Relaxed structures: Fm-3m Al(110) on P212121 Ag2GeO3(010)

9 cells of Al(110) on 2 of Ag2GeO3(010), with [3-3-2] along [100]; the film is strained by +0.8% and −3.9% in the plane and +2.0% along its normal. The learned potential PET-MAD placed the film on the substrate, for up to three pairs of terminations. DFT then relaxed up to 6 Å on each side of the interface, with the rest of the substrate held and the rest of the film rigid, and the same atoms of each slab alone.

The interface (Ag56Al81Ge28O84), relaxed in r2SCAN+rVV10:
249
Lattice="-9.3033 0 0 -4.6517 -10.4887 0 0 0 50.4" pbc="T T F"
O -12.32 -7.318 7.105
O -7.669 -7.318 7.105
O -7.696 -4.271 7.053
O -3.044 -4.271 7.053
Ag -11.155 -9.085 7.411
Ag -6.503 -9.085 7.411
Ag -6.645 -2.381 7.482
Ag -1.993 -2.381 7.482
Ge -11.761 -5.766 7.564
Ge -7.109 -5.766 7.564
O -5.486 -0.463 7.653
O -0.835 -0.463 7.653
O -10.575 -5.79 8.816
O -5.923 -5.79 8.816
Ag -9.182 -7.64 8.961
Ag -4.53 -7.64 8.961
Ag -9.543 -3.938 9.053
Ag -4.891 -3.938 9.053
Ge -9.262 -0.67 9.136
Ge -4.61 -0.67 9.136
O -8.392 -2.156 9.277
O -3.74 -2.156 9.277
O -12.756 -9.821 9.439
O -8.104 -9.821 9.439
O -5.742 -0.614 10.525
O -1.09 -0.614 10.525
O -10.722 -8.277 10.709
O -6.07 -8.277 10.709
Ge -11.568 -9.799 10.795
Ge -6.917 -9.799 10.795
Ag -11.985 -6.544 10.851
Ag -7.334 -6.544 10.851
Ag -7.021 -2.84 10.943
Ag -2.369 -2.84 10.943
O -8.576 -4.851 11.13
O -3.924 -4.851 11.13
O -12.317 -10.076 12.322
O -7.665 -10.076 12.322
Ag -9.216 -8.121 12.447
Ag -4.565 -8.121 12.447
Ge -9.41 -4.573 12.612
Ge -4.758 -4.573 12.612
Ag -8.882 -1.316 12.592
Ag -4.231 -1.316 12.592
O -10.23 -3.027 12.685
O -5.578 -3.027 12.685
O -10.59 -5.882 12.897
O -5.938 -5.882 12.897
O -8.264 -4.606 13.988
O -3.612 -4.606 13.988
O -12.556 -7.462 14.2
O -7.904 -7.462 14.2
Ag -11.208 -9.172 14.293
Ag -6.556 -9.172 14.293
Ge -11.735 -5.916 14.274
Ge -7.084 -5.916 14.274
Ag -6.891 -2.368 14.439
Ag -2.239 -2.368 14.439
O -5.34 -0.413 14.563
O -0.688 -0.413 14.563
O -10.941 -5.657 15.787
O -6.29 -5.657 15.787
Ag -9.39 -7.612 15.912
Ag -4.739 -7.612 15.912
Ag -9.724 -3.928 16.057
Ag -5.073 -3.928 16.057
Ge -9.197 -0.672 16.077
Ge -4.545 -0.672 16.077
O -8.377 -2.217 16.151
O -3.725 -2.217 16.151
O -12.669 -9.851 16.363
O -8.017 -9.851 16.363
O -5.691 -0.638 17.453
O -1.039 -0.638 17.453
Ge -11.523 -9.817 17.739
Ge -6.871 -9.817 17.739
O -10.703 -8.271 17.666
O -6.051 -8.271 17.666
Ag -12.05 -6.561 17.759
Ag -7.399 -6.561 17.759
Ag -7.064 -2.877 17.904
Ag -2.413 -2.877 17.904
O -8.616 -4.832 18.029
O -3.964 -4.832 18.029
O -12.317 -10.076 19.253
O -7.665 -10.076 19.253
Ag -9.216 -8.121 19.378
Ag -4.565 -8.121 19.378
Ge -9.41 -4.573 19.542
Ge -4.758 -4.573 19.542
Ag -8.882 -1.316 19.523
Ag -4.231 -1.316 19.523
O -10.23 -3.027 19.616
O -5.578 -3.027 19.616
O -10.59 -5.882 19.828
O -5.938 -5.882 19.828
O -8.264 -4.606 20.919
O -3.612 -4.606 20.919
O -12.556 -7.462 21.131
O -7.904 -7.462 21.131
Ag -11.208 -9.172 21.224
Ag -6.556 -9.172 21.224
Ge -11.735 -5.916 21.204
Ge -7.084 -5.916 21.204
Ag -6.891 -2.368 21.369
Ag -2.239 -2.368 21.369
O -5.34 -0.413 21.494
O -0.688 -0.413 21.494
O -10.941 -5.657 22.718
O -6.29 -5.657 22.718
Ag -9.39 -7.612 22.843
Ag -4.739 -7.612 22.843
Ag -9.724 -3.928 22.988
Ag -5.073 -3.928 22.988
Ge -9.197 -0.672 23.008
Ge -4.545 -0.672 23.008
O -8.377 -2.217 23.081
O -3.725 -2.217 23.081
O -12.669 -9.851 23.293
O -8.017 -9.851 23.293
O -5.691 -0.638 24.384
O -1.039 -0.638 24.384
O -10.703 -8.271 24.596
O -6.051 -8.271 24.596
Ge -11.523 -9.817 24.67
Ge -6.871 -9.817 24.67
Ag -12.05 -6.561 24.689
Ag -7.399 -6.561 24.689
Ag -7.064 -2.877 24.834
Ag -2.413 -2.877 24.834
O -8.616 -4.832 24.959
O -3.964 -4.832 24.959
O -12.373 -10.087 26.14
O -7.567 -10.088 26.23
Ag -9.227 -8.151 26.257
Ag -4.561 -8.091 26.298
Ag -8.988 -1.357 26.376
Ag -4.181 -1.295 26.413
Ge -9.429 -4.633 26.509
Ge -4.692 -4.498 26.469
O -5.537 -2.983 26.47
O -5.821 -5.858 26.614
O -10.293 -3.116 26.613
O -10.535 -5.933 27.157
O -7.705 -7.59 27.779
O -8.162 -4.632 27.785
Ge -7.024 -5.992 27.881
O -3.582 -4.477 27.868
Ag -6.91 -2.157 28.044
Ag -6.29 -9.625 28.091
Ag -11.443 -9.283 28.088
O -3.467 -7.435 28.233
Ge -2.624 -5.909 28.288
Ag -2.29 -2.188 28.289
O -5.168 -0.448 28.359
O -9.036 -0.38 28.594
O -6.143 -5.778 29.377
Ag -9.075 -7.583 29.599
Ge -9.562 -10.033 29.845
Ag -4.961 -7.943 29.966
O -11.498 -5.645 29.985
Ge -9.008 -1.161 30.14
O -7.255 -2.136 30.379
O -3.08 -0.06 30.493
Ag -9.385 -4.924 30.729
Al -7.014 -6.193 30.839
O -12.567 -10.347 31.111
Al -6.954 -9.076 31.287
Al -6.414 -0.838 31.408
Al -11.976 -6.114 31.641
Al -7.48 -3.473 31.609
O -2.623 -2.623 31.667
Al -3.636 -1.151 31.85
Al -10.144 -2.571 31.937
Al -4.28 -9.29 32.099
Al -9.173 -7.337 32.092
Ag -5.214 -4.859 32.272
Al -3.038 -3.698 33.158
Al -9.831 -4.92 33.419
Al -5.628 -2.481 33.437
Al -11.332 -8.242 33.45
Al -4.603 -7.115 33.514
Al -1.478 -0.159 33.536
Al -8.737 -9.508 33.558
Al -7.214 -6.096 33.559
Al -8.253 -1.48 33.582
Al -3.574 -1.421 34.843
Al -6.191 -0.166 34.825
Al -13.38 -9.522 34.881
Al -6.648 -8.35 34.942
Al -11.862 -5.996 34.914
Al -7.744 -3.783 34.902
Al -10.374 -2.618 34.851
Al -9.284 -7.192 34.972
Al -5.131 -4.842 34.993
Al -8.758 -9.569 36.334
Al -5.679 -2.529 36.312
Al -8.272 -1.395 36.325
Al -1.522 -0.245 36.336
Al -11.348 -8.374 36.355
Al -4.614 -7.216 36.372
Al -7.213 -6.046 36.387
Al -9.807 -4.873 36.358
Al -3.089 -3.71 36.357
Al -13.424 -9.551 37.811
Al -6.705 -8.385 37.811
Al -9.289 -7.22 37.811
Al -11.874 -6.054 37.811
Al -5.154 -4.889 37.811
Al -7.739 -3.724 37.811
Al -10.323 -2.558 37.811
Al -3.604 -1.393 37.811
Al -6.188 -0.228 37.811
Al -8.771 -9.55 39.266
Al -11.355 -8.384 39.266
Al -4.636 -7.219 39.266
Al -7.221 -6.053 39.266
Al -9.805 -4.888 39.266
Al -3.086 -3.723 39.266
Al -5.67 -2.557 39.266
Al -8.254 -1.392 39.266
Al -1.535 -0.226 39.266
Al -13.422 -9.549 40.674
Al -6.703 -8.384 40.674
Al -9.288 -7.218 40.674
Al -11.872 -6.053 40.674
Al -5.153 -4.888 40.674
Al -7.737 -3.722 40.674
Al -10.321 -2.557 40.674
Al -3.602 -1.391 40.674
Al -6.186 -0.226 40.674
Al -8.772 -9.547 42.144
Al -11.357 -8.382 42.144
Al -4.638 -7.216 42.144
Al -7.222 -6.051 42.144
Al -9.806 -4.885 42.144
Al -3.087 -3.72 42.144
Al -5.671 -2.554 42.144
Al -8.256 -1.389 42.144
Al -1.536 -0.224 42.144
Al -13.424 -9.548 43.518
Al -6.705 -8.383 43.518
Al -9.289 -7.217 43.518
Al -11.874 -6.052 43.518
Al -5.155 -4.887 43.518
Al -7.739 -3.721 43.518
Al -10.323 -2.556 43.518
Al -3.604 -1.39 43.518
Al -6.188 -0.225 43.518

The strained slab of Fm-3m Al(110) alone (Al81), relaxed in r2SCAN+rVV10:
81
Lattice="-9.3033 0 0 -4.6517 -10.4887 0 0 0 25.6" pbc="T T F"
Al -13.378 -9.599 7.072
Al -6.658 -8.434 7.071
Al -9.242 -7.268 7.071
Al -11.826 -6.102 7.072
Al -5.107 -4.937 7.072
Al -7.692 -3.771 7.072
Al -10.276 -2.606 7.071
Al -3.558 -1.441 7.072
Al -6.142 -0.276 7.072
Al -8.726 -9.598 8.459
Al -11.311 -8.433 8.459
Al -4.591 -7.267 8.459
Al -7.176 -6.102 8.459
Al -9.76 -4.937 8.459
Al -3.041 -3.771 8.46
Al -5.625 -2.606 8.46
Al -8.21 -1.44 8.46
Al -1.49 -0.275 8.459
Al -13.379 -9.598 9.886
Al -6.66 -8.432 9.886
Al -9.244 -7.267 9.886
Al -11.829 -6.102 9.886
Al -5.109 -4.936 9.886
Al -7.694 -3.771 9.886
Al -10.278 -2.605 9.886
Al -3.559 -1.44 9.886
Al -6.143 -0.274 9.886
Al -8.73 -9.597 11.331
Al -11.314 -8.431 11.331
Al -4.595 -7.266 11.331
Al -7.179 -6.101 11.331
Al -9.763 -4.935 11.331
Al -3.044 -3.77 11.331
Al -5.629 -2.604 11.332
Al -8.213 -1.439 11.332
Al -1.494 -0.273 11.331
Al -13.384 -9.595 12.797
Al -6.665 -8.43 12.797
Al -9.249 -7.264 12.797
Al -11.833 -6.099 12.797
Al -5.114 -4.934 12.797
Al -7.698 -3.768 12.797
Al -10.283 -2.603 12.797
Al -3.563 -1.437 12.797
Al -6.148 -0.272 12.797
Al -8.731 -9.594 14.251
Al -11.315 -8.429 14.251
Al -4.596 -7.263 14.251
Al -7.18 -6.098 14.251
Al -9.765 -4.933 14.251
Al -3.046 -3.767 14.251
Al -5.63 -2.602 14.251
Al -8.214 -1.436 14.251
Al -1.495 -0.271 14.251
Al -13.382 -9.594 15.659
Al -6.663 -8.428 15.659
Al -9.247 -7.263 15.659
Al -11.832 -6.097 15.659
Al -5.112 -4.932 15.659
Al -7.697 -3.767 15.659
Al -10.281 -2.601 15.659
Al -3.562 -1.436 15.659
Al -6.146 -0.27 15.659
Al -8.732 -9.591 17.129
Al -11.316 -8.426 17.129
Al -4.597 -7.261 17.129
Al -7.182 -6.095 17.129
Al -9.766 -4.93 17.129
Al -3.047 -3.764 17.129
Al -5.631 -2.599 17.129
Al -8.215 -1.434 17.129
Al -1.496 -0.268 17.129
Al -13.384 -9.593 18.503
Al -6.665 -8.427 18.503
Al -9.249 -7.262 18.503
Al -11.833 -6.096 18.503
Al -5.114 -4.931 18.503
Al -7.699 -3.766 18.503
Al -10.283 -2.6 18.503
Al -3.564 -1.435 18.503
Al -6.148 -0.269 18.503

The interface (Ag56Al81Ge28O84), relaxed in r2SCAN+rVV10:
249
Lattice="-9.3033 0 0 -4.6517 -10.4887 0 0 0 51.2" pbc="T T F"
O -8.938 -4.335 6.712
O -4.286 -4.335 6.712
Ag -7.256 -3.263 7.245
Ag -2.604 -3.263 7.245
Ge -9.579 -4.576 8.287
Ge -4.928 -4.576 8.287
O -10.778 -5.856 8.433
O -6.127 -5.856 8.433
Ag -8.718 -1.341 8.625
Ag -4.066 -1.341 8.625
O -10.333 -2.973 8.664
O -5.682 -2.973 8.664
O -8.437 -4.792 9.651
O -3.785 -4.792 9.651
O -12.614 -7.622 9.803
O -7.963 -7.622 9.803
Ge -11.841 -6.068 9.833
Ge -7.189 -6.068 9.833
Ag -11.254 -9.211 9.945
Ag -6.603 -9.211 9.945
O -5.283 -0.342 10.23
O -0.631 -0.342 10.23
Ag -6.964 -2.604 10.354
Ag -2.312 -2.604 10.354
O -11.049 -5.773 11.36
O -6.398 -5.773 11.36
Ag -9.4 -7.599 11.536
Ag -4.749 -7.599 11.536
Ag -9.755 -4.102 11.764
Ag -5.103 -4.102 11.764
Ge -9.209 -0.675 11.769
Ge -4.557 -0.675 11.769
O -8.471 -2.259 11.871
O -3.819 -2.259 11.871
O -12.669 -9.889 12.074
O -8.017 -9.889 12.074
O -5.691 -0.638 13.142
O -1.039 -0.638 13.142
Ge -11.523 -9.817 13.428
Ge -6.871 -9.817 13.428
O -10.703 -8.271 13.354
O -6.051 -8.271 13.354
Ag -12.05 -6.561 13.447
Ag -7.399 -6.561 13.447
Ag -7.064 -2.877 13.593
Ag -2.413 -2.877 13.593
O -8.616 -4.832 13.717
O -3.964 -4.832 13.717
O -12.317 -10.076 14.941
O -7.665 -10.076 14.941
Ag -9.216 -8.121 15.066
Ag -4.565 -8.121 15.066
Ge -9.41 -4.573 15.231
Ge -4.758 -4.573 15.231
Ag -8.882 -1.316 15.211
Ag -4.231 -1.316 15.211
O -10.23 -3.027 15.305
O -5.578 -3.027 15.305
O -10.59 -5.882 15.517
O -5.938 -5.882 15.517
O -8.264 -4.606 16.607
O -3.612 -4.606 16.607
O -12.556 -7.462 16.82
O -7.904 -7.462 16.82
Ag -11.208 -9.172 16.913
Ag -6.556 -9.172 16.913
Ge -11.735 -5.916 16.893
Ge -7.084 -5.916 16.893
Ag -6.891 -2.368 17.058
Ag -2.239 -2.368 17.058
O -5.34 -0.413 17.183
O -0.688 -0.413 17.183
O -10.941 -5.657 18.407
O -6.29 -5.657 18.407
Ag -9.39 -7.612 18.532
Ag -4.739 -7.612 18.532
Ag -9.724 -3.928 18.677
Ag -5.073 -3.928 18.677
Ge -9.197 -0.672 18.696
Ge -4.545 -0.672 18.696
O -8.377 -2.217 18.77
O -3.725 -2.217 18.77
O -12.669 -9.851 18.982
O -8.017 -9.851 18.982
O -5.691 -0.638 20.073
O -1.039 -0.638 20.073
O -10.703 -8.271 20.285
O -6.051 -8.271 20.285
Ge -11.523 -9.817 20.358
Ge -6.871 -9.817 20.358
Ag -12.05 -6.561 20.378
Ag -7.399 -6.561 20.378
Ag -7.064 -2.877 20.523
Ag -2.413 -2.877 20.523
O -8.616 -4.832 20.648
O -3.964 -4.832 20.648
O -12.317 -10.076 21.872
O -7.665 -10.076 21.872
Ag -9.216 -8.121 21.997
Ag -4.565 -8.121 21.997
Ag -8.882 -1.316 22.142
Ag -4.231 -1.316 22.142
Ge -9.41 -4.573 22.162
Ge -4.758 -4.573 22.162
O -10.23 -3.027 22.235
O -5.578 -3.027 22.235
O -10.59 -5.882 22.447
O -5.938 -5.882 22.447
O -8.264 -4.606 23.538
O -3.612 -4.606 23.538
Ag -11.208 -9.172 23.843
Ag -6.556 -9.172 23.843
O -12.556 -7.462 23.75
O -7.904 -7.462 23.75
Ge -11.735 -5.916 23.824
Ge -7.084 -5.916 23.824
Ag -6.891 -2.368 23.989
Ag -2.239 -2.368 23.989
O -5.34 -0.413 24.113
O -0.688 -0.413 24.113
O -10.941 -5.657 25.337
O -6.29 -5.657 25.337
Ag -9.39 -7.612 25.462
Ag -4.739 -7.612 25.462
Ag -9.724 -3.928 25.607
Ag -5.073 -3.928 25.607
Ge -9.197 -0.672 25.627
Ge -4.545 -0.672 25.627
O -8.377 -2.217 25.7
O -3.725 -2.217 25.7
O -12.669 -9.851 25.913
O -8.017 -9.851 25.913
O -5.681 -0.588 27.003
O -1.04 -0.637 26.974
Ag -2.988 -6.184 27.082
O -10.883 -8.181 27.155
Ge -11.549 -9.797 27.282
Ge -6.847 -9.811 27.267
O -5.991 -8.274 27.291
Ag -7.338 -6.52 27.281
Ag -6.887 -2.817 27.447
Ag -2.488 -2.713 27.534
O -8.512 -4.71 27.552
Ag -9.361 -8.072 28.618
O -7.687 -10.193 28.709
O -4.8 -2.816 28.686
O -12.317 -10.21 28.767
O -10.995 -5.516 28.921
Ge -9.479 -4.428 28.955
O -10.244 -2.902 29.14
O -5.805 -5.38 29.341
Ag -4.913 -9.117 29.44
Ag -4.689 -0.768 29.782
Ge -5.138 -3.853 29.995
O -7.907 -7.62 30.092
Ge -7.19 -6.051 30.224
Ge -2.562 -5.694 30.427
O -8.434 -4.817 30.353
O -3.737 -6.954 30.493
Ag -11.445 -9.843 30.746
Ag -0.703 -1.527 30.754
Ag -7.204 -9.789 30.945
O -3.585 -4.27 31.005
O -6.182 -3.305 31.252
O -10.6 -5.881 31.575
O -6.341 -6.376 31.842
Ag -9.438 -8.098 31.919
Al -4.741 -7.303 31.911
Ag -4.662 -9.807 32.096
Al -4.819 -0.215 32.342
Al -3.543 -4.094 32.936
Al -6.159 -2.94 32.947
Al -2.083 -0.727 33.028
Al -8.714 -1.808 33.084
Al -11.745 -8.891 33.151
Al -7.527 -6.505 33.245
Al -10.138 -5.361 33.163
Al -3.121 -6.494 34.379
Al -1.479 -3.04 34.414
Al -4.075 -1.872 34.438
Al -7.129 -8.864 34.51
Al -9.679 -7.719 34.546
Al -8.143 -4.147 34.468
Al -6.58 -0.697 34.509
Al -4.579 -9.985 34.644
Al -5.516 -5.226 34.569
Al -9.178 -10.008 35.921
Al -11.793 -8.812 35.929
Al -5.084 -7.642 35.909
Al -10.257 -5.384 35.92
Al -8.709 -1.828 35.921
Al -2.022 -0.699 35.925
Al -7.631 -6.498 35.979
Al -3.488 -4.155 35.968
Al -6.108 -2.969 35.971
Al -4.562 -9.994 37.397
Al -7.135 -8.84 37.375
Al -9.735 -7.672 37.383
Al -3.008 -6.518 37.351
Al -5.593 -5.328 37.386
Al -8.177 -4.172 37.353
Al -1.446 -2.995 37.358
Al -4.039 -1.827 37.389
Al -6.639 -0.64 37.378
Al -9.212 -9.994 38.834
Al -11.796 -8.829 38.834
Al -5.077 -7.663 38.834
Al -7.662 -6.498 38.834
Al -10.246 -5.333 38.834
Al -3.527 -4.167 38.834
Al -6.111 -3.002 38.834
Al -8.695 -1.836 38.834
Al -1.976 -0.671 38.834
Al -4.559 -9.993 40.289
Al -7.144 -8.828 40.289
Al -9.728 -7.662 40.289
Al -3.009 -6.497 40.289
Al -5.593 -5.331 40.289
Al -8.177 -4.166 40.289
Al -1.458 -3.001 40.289
Al -4.042 -1.835 40.289
Al -6.627 -0.67 40.289
Al -9.21 -9.993 41.696
Al -11.795 -8.827 41.696
Al -5.076 -7.662 41.696
Al -7.66 -6.497 41.696
Al -10.244 -5.331 41.696
Al -3.525 -4.166 41.696
Al -6.109 -3 41.696
Al -8.694 -1.835 41.696
Al -1.975 -0.669 41.696
Al -4.561 -9.991 43.166
Al -7.145 -8.825 43.166
Al -9.729 -7.66 43.166
Al -3.01 -6.494 43.166
Al -5.594 -5.329 43.166
Al -8.178 -4.163 43.166
Al -1.459 -2.998 43.166
Al -4.044 -1.833 43.166
Al -6.628 -0.667 43.166
Al -9.212 -9.992 44.541
Al -11.796 -8.826 44.541
Al -5.077 -7.661 44.541
Al -7.662 -6.495 44.541
Al -10.246 -5.33 44.541
Al -3.527 -4.165 44.541
Al -6.111 -2.999 44.541
Al -8.695 -1.834 44.541
Al -1.976 -0.668 44.541
